Relaxed structures: ZnO/Mg0.125Cd0.0625Zn0.8125O on ZnO(0001)

Each layer is strained to the substrate's lattice, and an alloy is one quasirandom cell.

A superlattice of the two layers (Cd2Mg3O48Zn43), relaxed in r2SCAN:
96
Lattice="6.456 0 0 -3.228 5.5911 0 0 0 31.4793" pbc="T T T"
O -0.002 1.873 0.622
O 3.234 1.873 0.616
O -1.612 4.661 0.62
O 1.615 4.666 0.883
Zn 1.617 0.939 1.263
Zn 4.843 0.979 1.332
Zn -0.034 3.714 1.333
Zn 3.263 3.713 1.332
O 1.6 0.933 3.243
O 4.826 0.951 3.299
O -0.035 3.718 3.299
O 3.227 3.718 3.298
Zn -0.004 1.856 3.926
Zn 3.2 1.858 3.928
Zn -1.633 4.674 3.927
Zn 1.594 4.659 3.877
O -0.026 1.855 5.893
O 3.194 1.855 5.894
O -1.645 4.66 5.893
O 1.583 4.652 5.861
Zn 1.583 0.927 6.536
Zn 4.811 0.918 6.511
Zn -0.027 3.724 6.511
Zn 3.192 3.725 6.512
O 1.582 0.922 8.504
O 4.811 0.92 8.484
O -0.029 3.719 8.483
O 3.195 3.72 8.484
Zn -0.037 1.857 9.12
Zn 3.2 1.857 9.118
Zn -1.646 4.643 9.121
Zn 1.582 4.649 9.124
O -0.031 1.859 11.092
O 3.208 1.858 11.09
O -1.639 4.644 11.093
O 1.588 4.65 11.095
Zn 1.589 0.924 11.701
Zn 4.816 0.921 11.732
Zn -0.024 3.719 11.739
Zn 3.201 3.719 11.732
O 1.604 0.926 13.671
O 4.83 0.923 13.703
O -0.007 3.723 13.713
O 3.214 3.722 13.704
Zn -0.002 1.847 14.323
Zn 3.209 1.852 14.325
Zn -1.63 4.666 14.324
Zn 1.61 4.657 14.352
O 0.021 1.866 16.29
O 3.218 1.851 16.293
O -1.596 4.666 16.29
O 1.61 4.651 16.331
Zn 4.858 0.944 16.908
Mg -0.009 3.715 16.908
Zn 3.251 3.724 16.908
Zn 1.61 0.923 16.96
O -0.084 3.665 18.848
O 4.869 1.059 18.866
O 3.359 3.667 18.864
O 1.631 0.93 18.956
Zn 0.022 1.876 19.596
Zn 3.251 1.863 19.575
Zn -1.584 4.652 19.587
Cd 1.633 4.659 19.661
O 0.02 1.87 21.583
O 3.259 1.867 21.564
O -1.586 4.652 21.574
O 1.639 4.656 21.825
Zn 1.646 0.93 22.202
Zn 4.861 0.967 22.279
Zn -0.008 3.714 22.298
Zn 3.288 3.706 22.28
O 1.627 0.941 24.176
O 4.877 0.955 24.245
O 3.265 3.721 24.246
O 0.015 3.71 24.265
Zn 1.639 4.671 24.842
Zn 3.237 1.846 24.854
Mg 0.038 1.852 24.853
Zn -1.587 4.687 24.856
O 0.036 1.884 26.799
O 3.23 1.863 26.82
O -1.583 4.688 26.822
O 1.624 4.666 26.834
Zn 4.875 0.956 27.427
Mg 0.007 3.732 27.432
Zn 3.26 3.741 27.424
Zn 1.616 0.947 27.496
O 4.863 1.071 29.386
O -0.082 3.685 29.373
O 3.356 3.682 29.386
O 1.629 0.947 29.484
Zn 0.014 1.891 30.115
Zn 3.249 1.88 30.108
Zn -1.588 4.668 30.113
Cd 1.635 4.675 30.194
